Relaxed crystal structures

Bi4InTe7 (P-3m1), relaxed in PBEsol:
{"group": "P-3m1", "cell": {"a": 4.362, "c": 23.86}, "sites": [["Bi", "2d", "1/3", "2/3", 0.1604], ["Bi", "2d", "1/3", "2/3", 0.4151], ["In", "1a", 0, 0, 0], ["Te", "1b", 0, 0, 0.5], ["Te", "2c", 0, 0, 0.2333], ["Te", "2d", "1/3", "2/3", 0.6578], ["Te", "2d", "1/3", "2/3", 0.9253]]}

NaCaSc3Te6 (C2), relaxed in r2SCAN+rVV10:
{"group": "C2", "cell": {"a": 7.257, "b": 12.569, "c": 7.68, "beta": 108.46}, "sites": [["Sc", "2a", 0, 0, 0], ["Sc", "2a", 0, 0.3326, 0], ["Sc", "2a", 0, 0.6695, 0], ["Na", "2b", 0, 0.1665, 0.5], ["Ca", "2b", 0, 0.8344, 0.5], ["Te", "4c", 0.2602, 0.0003, 0.7735], ["Te", "4c", 0.2449, 0.1661, 0.228], ["Te", "4c", 0.2446, 0.8357, 0.2295]]}

Sr5In2Bi6 (Pbam), relaxed in r2SCAN+rVV10:
{"group": "Pbam", "cell": {"a": 12.847, "b": 15.037, "c": 4.789}, "sites": [["Sr", "2a", 0, 0, 0], ["Sr", "4g", 0.3303, 0.0226, 0], ["Sr", "4g", 0.0881, 0.2478, 0], ["In", "4h", 0.3318, 0.2137, 0.5], ["Bi", "4h", 0.1526, 0.0924, 0.5], ["Bi", "4h", 0.0301, 0.4021, 0.5], ["Bi", "4g", 0.3343, 0.3277, 0]]}
